Relaxed point defects in Sn2O3 (R-3)

Each is one defect in a periodic cell, named by the atoms that it adds and removes. Nearby atoms may have rearranged, and its site needn't be the most stable one. Unless it was free, the lattice is the bulk crystal's, which may come from another functional.

F in place of one O atom (FO35Sn24, charge -1), loosely relaxed in r2SCAN+rVV10:
60
Lattice="5.314 -9.2041 0 -2.657 -7.6701 6.8674 -7.971 -1.534 -6.8674" pbc="T T T"
O -6.249 -4.466 -5.783
Sn -5.324 -6.062 -4.663
F -3.377 -9.603 -4.44
Sn -2.251 -11.292 -4.349
Sn -5.318 -9.167 -2.292
Sn -2.716 -13.858 -2.196
Sn 0.057 -9.158 -2.201
Sn -2.665 -4.567 -2.222
O -7.038 -12.162 -1.199
O -4.374 -10.809 -1.199
O -1.829 -9.192 -1.155
O 3.486 -9.211 -1.18
O -7.174 -9.143 -1.155
O -9.708 -7.614 -1.198
O 0.763 -4.568 -1.173
O -4.544 -13.843 -1.115
O -1.739 -12.264 -1.088
O 0.93 -10.78 -1.101
O -4.381 -7.59 -1.138
O 0.995 -7.603 -1.08
O -7.047 -6.189 -1.109
O -1.719 -6.184 -1.149
O -4.492 -4.584 -1.102
O -1.77 -2.975 -1.111
Sn -5.496 -15.387 -0.072
Sn -5.323 -12.274 -0.053
Sn -7.959 -10.708 -0.101
Sn 0.011 -12.259 0.021
Sn -2.656 -10.737 -0.047
Sn 2.677 -10.665 0.02
Sn -2.642 -7.656 -0.033
Sn -8.026 -7.64 -0.014
Sn 2.818 -7.544 -0.024
Sn -5.316 -6.136 -0.001
Sn 0.035 -6.124 -0.03
Sn -0.016 -3.053 -0.044
O -6.23 -10.773 1.044
O -3.673 -15.385 1.052
O -0.805 -13.808 1.133
O -6.176 -13.743 1.094
O -3.594 -12.193 1.088
O 1.748 -12.162 1.14
O -0.922 -10.754 1.077
O 4.427 -10.803 1.127
O -8.77 -9.218 1.066
O -3.477 -9.199 1.062
O 1.902 -9.109 1.095
O -6.262 -7.595 1.11
O -0.913 -7.587 1.088
O -3.569 -6.187 1.097
O 1.731 -6.101 1.11
O -0.807 -4.595 1.086
Sn -2.711 -13.837 2.17
Sn -5.313 -9.21 2.171
Sn 0.057 -9.169 2.18
Sn -2.626 -4.595 2.209
Sn -0.121 -12.104 4.46
Sn -2.666 -7.666 4.577
O 0.809 -13.67 5.391
O -1.743 -9.271 5.674

F in place of one O atom (FO35Sn24, charge -3), loosely relaxed in r2SCAN+rVV10:
60
Lattice="5.314 -9.2041 0 -2.657 -7.6701 6.8674 -7.971 -1.534 -6.8674" pbc="T T T"
O -6.298 -4.388 -5.768
Sn -5.411 -5.969 -4.595
Sn -2.189 -11.347 -4.351
F -3.234 -9.606 -4.208
Sn -5.298 -9.193 -2.307
Sn -2.777 -13.865 -2.19
Sn 0.016 -9.148 -2.21
Sn -2.645 -4.562 -2.226
O 3.477 -9.284 -1.289
O -9.615 -7.661 -1.322
O -7.051 -12.165 -1.169
O -4.401 -10.83 -1.175
O -7.127 -9.142 -1.155
O -4.356 -7.6 -1.166
O -7.012 -6.184 -1.159
O -1.757 -12.284 -1.084
O 0.895 -10.78 -1.124
O -1.853 -9.219 -1.141
O 0.877 -7.61 -1.069
O -1.737 -6.179 -1.13
O -4.494 -4.584 -1.144
O 0.725 -4.554 -1.149
O -1.803 -2.969 -1.1
O -4.533 -13.822 -1.05
Sn -7.968 -10.683 -0.123
Sn -5.356 -12.296 0.016
Sn 0.017 -12.257 -0.002
Sn -2.689 -10.763 -0.036
Sn 2.641 -10.616 0.031
Sn -2.641 -7.669 -0.02
Sn -8.016 -7.612 -0.045
Sn 2.762 -7.577 0.043
Sn -5.302 -6.139 -0.039
Sn 0.011 -6.109 0.024
Sn -0.051 -3.023 -0.049
Sn -5.437 -15.433 0.108
O -6.248 -10.737 1.047
O -8.766 -9.189 1.048
O -3.391 -15.308 1.146
O -0.733 -13.809 1.13
O -3.606 -12.184 1.135
O 1.754 -12.21 1.093
O -0.981 -10.822 1.095
O 4.412 -10.766 1.132
O -3.488 -9.207 1.075
O -6.214 -7.616 1.062
O -0.953 -7.586 1.121
O -3.581 -6.195 1.087
O -0.873 -4.557 1.087
O -6.246 -13.655 1.228
O 1.638 -5.98 1.215
O 1.68 -9.317 1.263
Sn -2.576 -13.766 2.239
Sn -5.328 -9.191 2.187
Sn -2.667 -4.594 2.22
Sn -0.092 -9.254 2.295
Sn -0.114 -12.155 4.512
Sn -2.656 -7.671 4.509
O 0.742 -13.683 5.465
O -1.748 -9.275 5.659

F in place of one O atom (FO35Sn24, charge -2, atomic moments summing to 0.7 μB), relaxed in r2SCAN+rVV10:
60
Lattice="5.314 -9.2041 0 -2.657 -7.6701 6.8674 -7.971 -1.534 -6.8674" pbc="T T T"
O -6.279 -4.427 -5.76
Sn -5.38 -6.024 -4.614
Sn -2.217 -11.325 -4.336
F -3.288 -9.596 -4.279
Sn -5.31 -9.191 -2.293
Sn -2.768 -13.869 -2.181
Sn 0.031 -9.158 -2.206
Sn -2.657 -4.564 -2.223
O -7.052 -12.168 -1.167
O -4.391 -10.828 -1.177
O 3.472 -9.232 -1.204
O -9.677 -7.629 -1.223
O -4.373 -7.599 -1.151
O -4.556 -13.845 -1.058
O -1.757 -12.278 -1.077
O 0.908 -10.784 -1.112
O -1.845 -9.208 -1.145
O -7.155 -9.145 -1.147
O 0.926 -7.604 -1.073
O -7.034 -6.189 -1.129
O -1.735 -6.184 -1.137
O -4.495 -4.584 -1.12
O 0.739 -4.558 -1.149
O -1.789 -2.973 -1.097
Sn -7.967 -10.697 -0.098
Sn -5.345 -12.289 -0.002
Sn 0.006 -12.259 0.013
Sn -2.676 -10.75 -0.033
Sn 2.653 -10.65 0.031
Sn -2.647 -7.667 -0.025
Sn -8.018 -7.63 -0.019
Sn 2.767 -7.555 0.001
Sn -5.311 -6.138 -0.021
Sn 0.011 -6.114 0.001
Sn -0.038 -3.036 -0.032
Sn -5.472 -15.417 0.053
O -3.543 -15.347 1.106
O -0.774 -13.811 1.134
O -3.599 -12.19 1.122
O 1.74 -12.181 1.129
O -6.24 -10.752 1.056
O -0.949 -10.78 1.088
O 4.411 -10.785 1.143
O -8.764 -9.204 1.073
O -3.488 -9.203 1.075
O 1.798 -9.174 1.148
O -6.238 -7.602 1.094
O -0.94 -7.588 1.107
O -3.578 -6.192 1.092
O -0.848 -4.577 1.096
O -6.213 -13.699 1.187
O 1.68 -6.053 1.161
Sn -2.644 -13.804 2.215
Sn -5.321 -9.197 2.191
Sn -0.01 -9.201 2.239
Sn -2.657 -4.6 2.225
Sn -0.12 -12.132 4.497
Sn -2.662 -7.663 4.56
O 0.765 -13.682 5.445
O -1.752 -9.269 5.684

F in place of one O atom (FO35Sn24, atomic moments summing to 0.8 μB), loosely relaxed in r2SCAN+rVV10:
60
Lattice="5.314 -9.2041 0 -2.657 -7.6701 6.8674 -7.971 -1.534 -6.8674" pbc="T T T"
O -6.242 -4.499 -5.756
F -3.425 -9.415 -5.256
Sn -5.313 -6.103 -4.662
Sn -2.412 -11.105 -4.437
Sn -2.65 -13.813 -2.204
Sn -5.328 -9.165 -2.232
Sn 0.002 -9.19 -2.22
Sn -2.68 -4.565 -2.218
O -4.51 -13.807 -1.152
O -7.042 -12.189 -1.164
O -4.382 -10.792 -1.155
O 0.787 -4.578 -1.163
O -1.723 -12.219 -1.097
O 0.935 -10.777 -1.102
O -7.17 -9.164 -1.127
O -1.853 -9.184 -1.14
O 3.532 -9.197 -1.11
O -9.727 -7.66 -1.103
O -4.402 -7.593 -1.106
O 0.943 -7.602 -1.138
O -7.062 -6.194 -1.095
O -1.742 -6.18 -1.136
O -4.506 -4.583 -1.099
O -1.752 -2.981 -1.104
Sn -5.413 -15.34 -0.104
Sn 2.727 -7.578 -0.086
Sn -5.308 -12.269 -0.038
Sn 0.012 -12.253 0.027
Sn -7.956 -10.732 -0.05
Sn -2.654 -10.725 -0.016
Sn 2.674 -10.693 0.024
Sn -8.002 -7.659 0.029
Sn -2.656 -7.652 -0.008
Sn -5.323 -6.124 0.017
Sn 0.01 -6.129 -0.039
Sn -0.003 -3.066 -0.023
O -3.663 -15.383 1.067
O -6.155 -13.789 1.08
O -0.815 -13.794 1.137
O -3.583 -12.203 1.097
O 1.748 -12.172 1.147
O -6.223 -10.791 1.075
O -0.915 -10.755 1.099
O 4.417 -10.823 1.14
O -8.742 -9.242 1.134
O -3.47 -9.195 1.102
O 1.893 -9.116 1.077
O -6.254 -7.594 1.137
O -0.91 -7.592 1.093
O -3.575 -6.179 1.116
O 1.753 -6.143 1.074
O -0.793 -4.607 1.099
Sn -2.695 -13.826 2.192
Sn -5.307 -9.216 2.204
Sn 0.054 -9.168 2.186
Sn -2.622 -4.598 2.219
Sn -0.094 -12.128 4.505
Sn -2.644 -7.685 4.605
O 0.859 -13.755 5.471
O -1.73 -9.274 5.716

F in place of one O atom (FO83Sn56, charge +1), relaxed in r2SCAN+rVV10:
140
Lattice="10.628 9.2041 0 -2.657 13.8062 0 2.657 7.6701 13.7349" pbc="T T T"
Sn 5.325 6.133 0.019
Sn 7.983 7.659 0.025
Sn 5.301 15.34 -0.001
Sn 2.643 16.868 0.007
Sn -0.008 15.32 0.05
O 1.677 2.988 1.121
O 4.486 4.597 1.122
O 1.74 6.181 1.102
O -0.927 7.592 1.107
O 4.397 7.615 1.119
O 1.846 9.187 1.113
O 7.191 9.226 1.113
O -0.921 10.793 1.129
O 4.409 10.795 1.097
O 1.737 12.199 1.114
O 7.064 12.192 1.062
O 4.505 13.793 1.114
O 9.818 13.769 1.062
O 1.729 15.397 1.146
O 7.053 15.383 1.1
O 4.385 16.811 1.12
O 7.158 18.383 1.111
O 4.404 20.004 1.142
O 7.074 21.379 1.145
F 9.698 10.809 1.162
O -0.809 13.748 1.162
Sn 2.644 4.593 2.229
Sn 0.006 9.18 2.223
Sn 5.32 9.211 2.224
Sn 2.665 13.785 2.232
Sn 7.976 13.793 2.194
Sn 5.323 18.387 2.235
Sn 8.098 22.755 2.348
Sn 2.654 10.749 4.649
Sn 5.309 15.351 4.648
Sn 2.653 19.951 4.648
Sn 7.97 10.752 4.652
Sn 10.624 15.35 4.651
Sn 0.001 15.356 4.657
Sn 7.97 19.949 4.668
O 0.916 4.549 5.748
O 3.469 6.15 5.748
O 0.919 7.739 5.75
O 6.237 7.738 5.746
O 3.573 9.151 5.745
O 0.811 10.752 5.747
O 6.131 10.752 5.743
O 3.578 12.34 5.75
O 8.893 12.341 5.749
O 0.917 13.754 5.749
O 6.232 13.752 5.742
O 3.47 15.354 5.749
O 8.783 15.355 5.748
O 0.921 16.944 5.748
O 6.235 16.943 5.747
O 3.573 18.355 5.747
O 8.884 18.357 5.742
O 6.132 19.953 5.746
O 8.896 21.549 5.745
O 6.237 22.953 5.738
O 8.782 24.556 5.747
Sn 2.655 7.681 6.87
Sn 5.313 9.214 6.859
Sn 0.001 12.282 6.873
Sn 5.314 12.283 6.867
Sn 10.627 12.283 6.871
Sn 2.656 13.816 6.864
Sn 7.968 13.816 6.862
Sn 2.655 16.884 6.871
Sn 7.966 16.883 6.87
Sn -0.002 18.42 6.864
Sn 5.31 18.415 6.862
Sn 10.626 18.419 6.863
Sn 5.313 21.487 6.867
Sn 7.969 23.021 6.867
O 1.839 6.144 7.986
O 4.395 7.744 7.986
O 1.731 9.156 7.985
O 4.499 10.745 7.98
O 1.738 12.344 7.99
O 7.052 12.345 7.985
O 4.389 13.756 7.984
O 9.703 13.759 7.985
O 1.838 15.347 7.983
O 7.151 15.346 7.983
O 4.393 16.947 7.988
O 9.705 16.95 7.984
O 1.732 18.36 7.984
O 7.045 18.36 7.982
O 4.499 19.949 7.98
O 9.806 19.949 7.981
O 7.051 21.547 7.983
O 4.391 22.964 7.978
O 9.703 22.96 7.988
O 7.152 24.552 7.984
O 9.709 26.15 7.986
Sn 2.661 10.745 9.08
Sn 7.968 10.748 9.083
Sn 5.31 15.348 9.083
Sn 0 15.351 9.083
Sn 10.625 15.351 9.081
Sn 7.966 19.948 9.084
Sn 2.659 19.951 9.08
Sn 2.672 7.636 11.502
Sn 5.379 12.278 11.481
Sn 7.94 16.821 11.477
Sn 2.664 16.866 11.487
Sn 5.286 21.484 11.507
Sn 10.614 21.482 11.489
Sn 7.96 26.081 11.512
O 3.497 12.312 12.548
O 8.849 18.468 12.544
O 6.205 10.662 12.643
O 6.261 13.868 12.612
O 3.585 15.28 12.604
O 8.906 15.282 12.636
O 0.822 16.857 12.605
O 6.129 16.867 12.61
O 3.582 18.45 12.609
O 11.57 19.826 12.604
O 0.919 19.862 12.622
O 6.21 19.881 12.605
O 3.445 21.48 12.634
O 8.783 21.483 12.601
O 6.218 23.062 12.626
O 11.551 23.052 12.601
O 8.882 24.473 12.607
O 6.124 26.076 12.629
O 8.898 27.676 12.628
O 3.546 9.204 12.687
O 11.5 16.877 12.679
Sn 2.697 10.792 13.627
Sn 10.553 18.396 13.642
Sn 2.664 13.818 13.716
Sn 5.322 15.33 13.727
Sn 5.315 18.396 13.733
Sn 2.666 19.915 13.724
Sn 7.95 19.948 13.702
Sn 10.624 24.527 13.717
Sn 10.637 27.579 13.729

F in place of one O atom (FO35Sn24, charge +1), loosely relaxed in HSE06:
60
Lattice="5.314 -9.2041 0 -2.657 -7.6701 6.8674 -7.971 -1.534 -6.8674" pbc="T T T"
O -6.224 -4.533 -5.776
F -3.579 -9.123 -5.728
Sn -5.288 -6.147 -4.714
Sn -2.508 -10.981 -4.554
Sn -2.58 -13.771 -2.209
Sn -5.324 -9.157 -2.204
Sn -0.047 -9.238 -2.222
Sn -2.694 -4.566 -2.2
O -4.471 -13.746 -1.198
O 0.875 -7.6 -1.187
O -7.037 -12.214 -1.138
O -1.707 -12.174 -1.107
O -4.379 -10.768 -1.135
O 0.935 -10.773 -1.079
O -7.174 -9.179 -1.109
O -1.867 -9.182 -1.122
O 3.519 -9.187 -1.055
O -4.411 -7.588 -1.089
O -7.071 -6.183 -1.087
O -1.764 -6.175 -1.12
O -4.524 -4.577 -1.095
O 0.812 -4.598 -1.144
O -1.735 -2.989 -1.091
O -9.73 -7.647 -1.048
Sn -5.264 -15.265 -0.125
Sn 2.583 -7.667 -0.109
Sn -5.295 -12.238 -0.036
Sn 0.01 -12.25 0.033
Sn -7.957 -10.743 -0.035
Sn -2.652 -10.715 0.001
Sn 2.671 -10.732 0.029
Sn -7.97 -7.673 0.036
Sn -2.669 -7.652 0.001
Sn -5.325 -6.116 0.02
Sn -0.024 -6.125 -0.039
Sn 0.013 -3.075 -0.024
O -6.108 -13.824 1.034
O 1.756 -6.201 1.032
O -3.63 -15.401 1.091
O -0.819 -13.787 1.126
O -3.575 -12.208 1.085
O 1.748 -12.188 1.146
O -6.231 -10.796 1.08
O -0.92 -10.768 1.116
O 4.426 -10.817 1.127
O -8.761 -9.245 1.139
O -3.463 -9.192 1.116
O 1.891 -9.157 1.102
O -6.246 -7.591 1.136
O -0.912 -7.596 1.089
O -3.581 -6.178 1.114
O -0.782 -4.601 1.101
Sn -2.671 -13.801 2.201
Sn -5.302 -9.216 2.202
Sn 0.019 -9.175 2.196
Sn -2.622 -4.611 2.204
Sn -0.016 -12.245 4.628
Sn -2.654 -7.675 4.654
O 0.954 -13.912 5.732
O -1.729 -9.268 5.74

F in place of one O atom (FO35Sn24, atomic moments summing to 0.8 μB), loosely relaxed in HSE06:
60
Lattice="5.314 -9.2041 0 -2.657 -7.6701 6.8674 -7.971 -1.534 -6.8674" pbc="T T T"
O -6.24 -4.504 -5.768
F -3.411 -9.433 -5.253
Sn -5.313 -6.112 -4.684
Sn -2.412 -11.116 -4.459
Sn -2.643 -13.81 -2.192
Sn -5.333 -9.162 -2.214
Sn -0.005 -9.198 -2.209
Sn -2.683 -4.563 -2.201
O -7.037 -12.182 -1.151
O 0.782 -4.578 -1.158
O -4.505 -13.797 -1.143
O -1.724 -12.215 -1.088
O -4.382 -10.787 -1.143
O 0.935 -10.779 -1.098
O -7.173 -9.161 -1.113
O -1.857 -9.183 -1.132
O 3.527 -9.196 -1.108
O -9.727 -7.655 -1.094
O -4.404 -7.592 -1.094
O 0.931 -7.601 -1.139
O -7.063 -6.193 -1.084
O -1.747 -6.182 -1.131
O -4.51 -4.584 -1.091
O -1.75 -2.978 -1.099
Sn -5.398 -15.33 -0.108
Sn 2.709 -7.586 -0.099
Sn -5.305 -12.262 -0.033
Sn 0.013 -12.252 0.024
Sn -7.953 -10.729 -0.044
Sn -2.653 -10.723 -0.015
Sn 2.673 -10.693 0.021
Sn -8.003 -7.657 0.034
Sn -2.658 -7.653 -0.007
Sn -5.324 -6.124 0.019
Sn 0.004 -6.127 -0.043
Sn -0.002 -3.067 -0.025
O -3.659 -15.382 1.061
O -6.152 -13.789 1.068
O -0.811 -13.792 1.13
O -3.581 -12.2 1.093
O 1.748 -12.171 1.136
O -6.223 -10.792 1.073
O -0.914 -10.756 1.089
O 4.414 -10.831 1.127
O -8.738 -9.242 1.13
O -3.466 -9.194 1.098
O 1.888 -9.119 1.063
O -6.255 -7.591 1.134
O -0.91 -7.591 1.083
O -3.576 -6.18 1.107
O 1.749 -6.148 1.055
O -0.794 -4.606 1.087
Sn -2.692 -13.824 2.18
Sn -5.306 -9.215 2.193
Sn 0.053 -9.169 2.173
Sn -2.621 -4.598 2.202
Sn -0.086 -12.13 4.533
Sn -2.642 -7.684 4.623
O 0.863 -13.758 5.486
O -1.727 -9.273 5.726

F in place of one O atom (FO35Sn24, charge -1), loosely relaxed in HSE06:
60
Lattice="5.314 -9.2041 0 -2.657 -7.6701 6.8674 -7.971 -1.534 -6.8674" pbc="T T T"
O -6.246 -4.467 -5.793
Sn -5.325 -6.065 -4.687
F -3.353 -9.607 -4.454
Sn -2.254 -11.308 -4.367
Sn -5.316 -9.165 -2.27
Sn -2.713 -13.853 -2.175
Sn 0.054 -9.161 -2.182
Sn -2.669 -4.564 -2.193
O -7.037 -12.155 -1.19
O -4.373 -10.81 -1.187
O 3.485 -9.21 -1.164
O -9.709 -7.615 -1.177
O 0.76 -4.566 -1.17
O -4.545 -13.84 -1.106
O -1.737 -12.255 -1.077
O 0.93 -10.781 -1.095
O -1.833 -9.191 -1.145
O -7.175 -9.144 -1.145
O -4.383 -7.587 -1.125
O 0.988 -7.599 -1.081
O -7.05 -6.191 -1.097
O -1.72 -6.187 -1.142
O -4.498 -4.585 -1.093
O -1.766 -2.972 -1.101
Sn -5.496 -15.382 -0.073
Sn -5.323 -12.274 -0.054
Sn -7.96 -10.708 -0.099
Sn 0.013 -12.258 0.02
Sn -2.657 -10.732 -0.044
Sn 2.673 -10.668 0.02
Sn -2.642 -7.656 -0.032
Sn -8.024 -7.645 -0.009
Sn 2.804 -7.54 -0.034
Sn -5.317 -6.134 0.003
Sn 0.033 -6.121 -0.037
Sn -0.01 -3.053 -0.045
O -3.676 -15.39 1.043
O -6.23 -10.774 1.034
O -0.802 -13.805 1.125
O -6.176 -13.742 1.084
O -3.596 -12.189 1.079
O 1.747 -12.162 1.132
O -0.922 -10.757 1.067
O 4.422 -10.815 1.116
O -8.764 -9.223 1.067
O -3.472 -9.197 1.06
O 1.906 -9.107 1.082
O -6.262 -7.593 1.105
O -0.911 -7.585 1.076
O -3.57 -6.19 1.089
O 1.727 -6.1 1.095
O -0.805 -4.595 1.073
Sn -2.713 -13.837 2.143
Sn -5.313 -9.214 2.15
Sn 0.06 -9.172 2.157
Sn -2.623 -4.596 2.187
Sn -0.115 -12.105 4.479
Sn -2.668 -7.662 4.607
O 0.808 -13.669 5.395
O -1.742 -9.269 5.684

F in place of one O atom (FO35Sn24, charge -2, atomic moments summing to 0.8 μB), relaxed in HSE06:
60
Lattice="5.314 -9.2041 0 -2.657 -7.6701 6.8674 -7.971 -1.534 -6.8674" pbc="T T T"
O -6.277 -4.435 -5.775
Sn -5.379 -6.025 -4.633
Sn -2.22 -11.345 -4.349
F -3.258 -9.608 -4.289
Sn -5.315 -9.184 -2.274
Sn -2.759 -13.866 -2.164
Sn 0.028 -9.158 -2.187
Sn -2.663 -4.562 -2.209
O -7.048 -12.16 -1.164
O -4.391 -10.822 -1.165
O 3.473 -9.242 -1.198
O -9.665 -7.64 -1.207
O 0.728 -4.556 -1.155
O -4.548 -13.834 -1.051
O -1.756 -12.269 -1.072
O 0.907 -10.789 -1.109
O -1.847 -9.205 -1.131
O -7.156 -9.148 -1.134
O -4.377 -7.596 -1.135
O 0.918 -7.601 -1.069
O -7.034 -6.192 -1.117
O -1.742 -6.183 -1.131
O -4.5 -4.585 -1.112
O -1.787 -2.975 -1.094
Sn -7.967 -10.701 -0.096
Sn -5.345 -12.283 -0.003
Sn 0.005 -12.259 0.009
Sn -2.677 -10.748 -0.031
Sn 2.653 -10.653 0.027
Sn -2.65 -7.664 -0.022
Sn -8.015 -7.636 -0.01
Sn 2.761 -7.551 -0.002
Sn -5.312 -6.135 -0.014
Sn 0.006 -6.11 -0.006
Sn -0.035 -3.038 -0.038
Sn -5.469 -15.405 0.053
O -6.239 -10.749 1.048
O -3.522 -15.348 1.106
O -0.772 -13.807 1.126
O -3.6 -12.186 1.114
O 1.739 -12.184 1.115
O -0.951 -10.786 1.08
O 4.407 -10.8 1.132
O -8.754 -9.214 1.081
O -3.482 -9.202 1.072
O 1.782 -9.196 1.138
O -6.232 -7.604 1.091
O -0.941 -7.586 1.098
O -3.579 -6.191 1.088
O 1.667 -6.039 1.15
O -0.851 -4.576 1.082
O -6.219 -13.68 1.18
Sn -2.643 -13.804 2.202
Sn -5.319 -9.203 2.175
Sn -0.012 -9.207 2.218
Sn -2.653 -4.596 2.206
Sn -0.12 -12.133 4.507
Sn -2.664 -7.656 4.59
O 0.756 -13.674 5.442
O -1.75 -9.265 5.695

F in place of one O atom (FO35Sn24, charge -3), loosely relaxed in HSE06:
60
Lattice="5.314 -9.2041 0 -2.657 -7.6701 6.8674 -7.971 -1.534 -6.8674" pbc="T T T"
O -6.298 -4.394 -5.78
Sn -5.409 -5.962 -4.608
Sn -2.192 -11.365 -4.366
F -3.211 -9.622 -4.206
Sn -5.302 -9.187 -2.292
Sn -2.773 -13.862 -2.175
Sn 0.022 -9.141 -2.187
Sn -2.647 -4.562 -2.214
O 3.481 -9.303 -1.271
O -9.598 -7.676 -1.305
O -7.049 -12.156 -1.165
O -4.4 -10.822 -1.167
O -4.356 -7.596 -1.159
O -7.01 -6.189 -1.156
O 0.714 -4.554 -1.152
O -1.757 -12.274 -1.086
O 0.898 -10.787 -1.127
O -7.126 -9.15 -1.146
O -1.849 -9.216 -1.128
O 0.864 -7.603 -1.057
O -1.744 -6.178 -1.124
O -4.498 -4.584 -1.145
O -1.799 -2.975 -1.098
O -4.526 -13.803 -1.042
Sn -7.969 -10.688 -0.12
Sn -0.049 -3.028 -0.052
Sn -5.357 -12.284 0.015
Sn 0.013 -12.256 -0.013
Sn -2.689 -10.759 -0.04
Sn 2.643 -10.626 0.027
Sn -2.642 -7.668 -0.021
Sn -8.008 -7.621 -0.043
Sn -5.302 -6.134 -0.043
Sn 0.001 -6.103 0.024
Sn -5.429 -15.411 0.122
Sn 2.75 -7.567 0.059
O -6.248 -10.729 1.04
O -6.204 -7.617 1.05
O -3.354 -15.312 1.14
O -0.731 -13.804 1.112
O -3.605 -12.177 1.123
O 1.75 -12.221 1.073
O -0.986 -10.831 1.085
O 4.407 -10.785 1.124
O -8.752 -9.196 1.057
O -3.484 -9.205 1.065
O -0.957 -7.585 1.115
O -3.583 -6.195 1.075
O -0.881 -4.554 1.078
O -6.253 -13.621 1.227
O 1.613 -5.951 1.216
O 1.658 -9.368 1.258
Sn -2.569 -13.767 2.219
Sn -5.322 -9.193 2.166
Sn -2.672 -4.594 2.197
Sn -0.095 -9.27 2.273
Sn -0.117 -12.158 4.526
Sn -2.662 -7.665 4.552
O 0.73 -13.672 5.475
O -1.747 -9.273 5.674

Sb in place of one Sn atom (O36SbSn23, charge -1), loosely relaxed in r2SCAN+rVV10:
60
Lattice="5.314 -9.2041 0 -2.657 -7.6701 6.8674 -7.971 -1.534 -6.8674" pbc="T T T"
O -6.208 -4.557 -5.693
O -3.599 -9.174 -5.642
Sn -5.278 -6.144 -4.577
Sb -3.133 -10.755 -4.306
Sn -5.326 -9.224 -2.374
Sn 0.012 -9.202 -2.278
Sn -2.712 -13.789 -2.224
Sn -2.613 -4.541 -2.219
O -7.133 -9.247 -1.185
O -1.844 -9.215 -1.175
O -4.337 -7.607 -1.203
O -7.063 -6.191 -1.167
O -4.487 -4.571 -1.174
O -4.526 -13.827 -1.089
O -1.75 -12.218 -1.129
O -4.425 -10.791 -1.084
O 0.928 -10.805 -1.136
O 3.468 -9.19 -1.05
O -9.718 -7.614 -1.106
O 0.932 -7.585 -1.095
O -1.708 -6.167 -1.139
O 0.812 -4.564 -1.071
O -7.059 -12.244 -1.04
O -1.707 -2.985 -1.039
Sn -2.643 -7.668 -0.053
Sn -5.291 -6.143 -0.104
Sn -5.305 -12.288 0.043
Sn -0.008 -12.272 -0.025
Sn -2.674 -10.734 -0.022
Sn 2.634 -10.731 0.034
Sn -7.932 -7.712 -0.022
Sn 0.003 -6.112 0.015
Sn -5.285 -15.383 0.067
Sn -7.944 -10.715 0.058
Sn 2.64 -7.658 0.057
Sn 0.023 -3.034 0.1
O -3.564 -6.176 1.045
O -3.515 -15.39 1.098
O -0.781 -13.829 1.069
O -3.541 -12.227 1.122
O 1.711 -12.217 1.127
O -0.93 -10.792 1.088
O -8.638 -9.185 1.129
O -3.43 -9.189 1.112
O 1.777 -9.204 1.115
O -6.154 -7.594 1.053
O -0.933 -7.603 1.106
O -6.083 -13.842 1.186
O -6.183 -10.828 1.178
O 4.342 -10.766 1.212
O 1.721 -6.178 1.163
O -0.818 -4.595 1.163
Sn -2.593 -13.835 2.204
Sn -5.287 -9.177 2.197
Sn -0.037 -9.206 2.23
Sn -2.689 -4.634 2.218
Sn 0.001 -12.265 4.713
Sn -2.669 -7.686 4.704
O 0.935 -13.874 5.827
O -1.748 -9.275 5.797

Sb in place of one Sn atom (O36SbSn23, charge -3), loosely relaxed in r2SCAN+rVV10:
60
Lattice="5.314 -9.2041 0 -2.657 -7.6701 6.8674 -7.971 -1.534 -6.8674" pbc="T T T"
O -6.203 -4.595 -6.022
O -3.725 -8.865 -5.559
Sn -5.309 -5.957 -4.653
Sb -5.805 -2.393 -3.764
Sn -0.036 -9.109 -2.387
Sn -2.67 -13.855 -2.291
Sn -5.32 -9.149 -2.338
Sn -2.748 -4.532 -2.263
O -7.033 -12.207 -1.344
O -4.363 -10.815 -1.317
O -7.222 -9.122 -1.261
O -1.851 -9.178 -1.214
O -4.431 -7.58 -1.166
O -1.784 -6.166 -1.159
O 0.687 -4.54 -1.215
O -1.861 -2.973 -1.16
O -4.532 -13.866 -1.141
O -1.759 -12.279 -1.088
O -7.076 -6.211 -1.087
O -4.548 -4.589 -1.093
O -4.451 -16.833 -0.982
O 0.87 -10.732 -1.047
O 3.426 -9.127 -0.992
O 0.98 -7.529 -1.02
Sn -5.305 -12.259 -0.161
Sn -7.983 -10.752 -0.248
Sn -2.678 -10.711 -0.099
Sn -2.675 -7.661 -0.059
Sn -0.03 -12.258 0.03
Sn -5.348 -6.15 0.022
Sn -0.031 -6.09 -0.033
Sn -0.094 -3.008 -0.037
Sn -5.372 -15.318 0.109
Sn 2.608 -10.688 0.09
Sn -8.003 -7.691 0.064
Sn 2.632 -7.582 0.184
O -6.204 -10.743 0.836
O -3.605 -12.183 1.023
O -3.471 -9.202 1.002
O -6.137 -13.656 1.089
O -0.988 -10.794 1.114
O -8.656 -9.353 1.089
O -6.25 -7.64 1.149
O -0.97 -7.577 1.104
O -3.596 -6.183 1.088
O -0.878 -4.598 1.074
O -3.573 -15.369 1.152
O -0.827 -13.821 1.156
O 1.655 -12.21 1.179
O 4.262 -10.957 1.161
O 1.756 -9.172 1.224
O 1.637 -6.046 1.181
Sn -2.69 -13.743 2.228
Sn -0.107 -9.184 2.219
Sn -2.654 -4.594 2.21
Sn -5.442 -9.349 2.293
Sn -0.09 -12.349 4.611
Sn -2.806 -7.56 4.696
O -1.826 -9.224 5.636
O 0.884 -13.812 5.77
